Relaxed surfaces of CdCa2O3 (C2/c)

Miller indices refer to the conventional cell with roughly a = 5.8 Å, b = 10.1 Å, c = 5.8 Å, beta = 109.5°. A slab's termination, or an adsorbate's site, needn't be the most stable one. Unless it was free, the lattice is the bulk crystal's, which may come from another functional.

A (10-1) slab (20 Ca, 10 Cd and 30 O atoms), relaxed in r2SCAN:
60
Lattice="6.7361 0 0 0 10.0986 0 0 0 24.547" pbc="T T F"
O 0.867 0.829 7.533
O 4.233 0.849 7.546
Ca 2.541 2.495 7.544
Ca 5.909 2.554 7.544
O 0.864 4.201 7.546
O 4.235 4.221 7.533
Ca 2.543 5.92 7.481
O 0.851 7.569 7.55
O 4.219 7.579 7.55
Ca 5.911 9.228 7.481
Cd 5.915 5.867 7.602
Cd 2.547 9.281 7.602
Cd 0.838 0.82 9.886
Ca 4.226 0.836 9.891
O 2.534 2.521 9.876
O 5.902 2.528 9.876
Ca 0.857 4.213 9.891
Cd 4.206 4.23 9.886
O 2.518 5.905 9.852
O 5.914 5.901 9.936
Ca 4.215 7.549 9.899
Ca 0.847 7.599 9.899
O 2.546 9.247 9.936
O 5.886 9.243 9.852
O 0.835 0.852 12.275
O 4.204 0.852 12.272
Ca 2.519 2.541 12.273
Ca 5.887 2.508 12.273
O 0.836 4.198 12.272
O 4.203 4.198 12.275
Cd 2.519 5.878 12.273
Ca 5.887 5.891 12.273
O 0.835 7.574 12.273
O 4.203 7.574 12.273
Ca 2.519 9.257 12.273
Cd 5.887 9.27 12.273
O 5.861 5.901 14.611
Ca 0.823 7.549 14.648
Ca 4.191 7.599 14.648
O 2.493 9.247 14.611
Ca 0.813 0.836 14.655
Cd 4.201 0.82 14.661
O 2.505 2.521 14.671
O 5.873 2.528 14.671
Cd 0.833 4.23 14.661
Ca 4.181 4.213 14.655
O 2.52 5.905 14.695
O 5.888 9.243 14.695
Cd 5.86 5.867 16.945
Cd 2.491 9.281 16.945
O 0.806 0.849 17.001
O 4.172 0.829 17.014
Ca 2.498 2.495 17.003
Ca 5.866 2.554 17.003
O 0.804 4.221 17.014
O 4.174 4.201 17.001
O 0.82 7.579 16.997
O 4.188 7.569 16.997
Ca 2.496 5.92 17.066
Ca 5.864 9.228 17.066

A (131) slab (20 Ca, 10 Cd and 30 O atoms), relaxed in r2SCAN:
60
Lattice="7.537 0 0 3.0352 9.0117 0 0 0 24.5775" pbc="T T F"
Ca 3.384 2.614 7.5
Ca 6.423 4.135 7.542
O 4.166 4.902 7.511
O 7.193 6.423 7.543
Ca 4.952 7.184 7.533
O 2.645 0.395 7.577
Cd 7.903 1.149 7.6
O 5.664 1.871 7.559
O 8.678 3.395 7.556
Ca 9.442 5.676 7.55
O 10.205 7.932 7.568
Cd 7.963 8.658 7.615
Ca 2.645 0.387 9.926
Ca 5.661 1.884 9.925
O 3.404 2.625 9.856
Ca 1.167 3.385 9.915
O 6.436 4.124 9.868
Cd 4.171 4.893 9.863
O 9.437 5.652 9.883
Cd 7.165 6.404 9.893
O 4.908 7.166 9.886
Ca 10.187 7.908 9.917
O 0.386 1.139 9.956
O 7.943 8.659 9.972
Ca 6.4 4.142 12.248
O 2.649 0.361 12.299
Cd 0.393 1.125 12.315
O 5.659 1.882 12.289
Cd 3.389 2.639 12.262
O 8.669 3.402 12.279
O 4.156 4.9 12.269
Ca 9.435 5.639 12.284
O 7.177 6.388 12.289
Ca 4.919 7.136 12.293
O 2.66 7.875 12.308
Ca 7.954 8.633 12.329
O 3.396 2.625 14.621
O 6.41 4.116 14.606
Ca 2.614 0.379 14.663
O 7.914 1.138 14.722
Ca 5.657 1.879 14.652
Ca 8.673 3.376 14.651
Ca 4.167 4.867 14.661
O 1.908 5.609 14.691
Cd 7.189 6.371 14.685
O 4.916 7.123 14.695
Cd 10.183 7.882 14.714
O 7.918 8.651 14.71
O 2.64 0.368 17.021
O 5.655 1.892 17.018
Cd 3.415 2.614 16.977
O 1.137 3.368 17.001
Cd 6.391 4.117 16.962
O 4.148 4.843 17.009
Ca 9.402 5.591 17.045
O 7.16 6.353 17.035
Ca 4.912 7.099 17.027
Ca 7.93 8.64 17.035
Ca 0.397 1.15 17.077
O 10.187 7.873 17.066
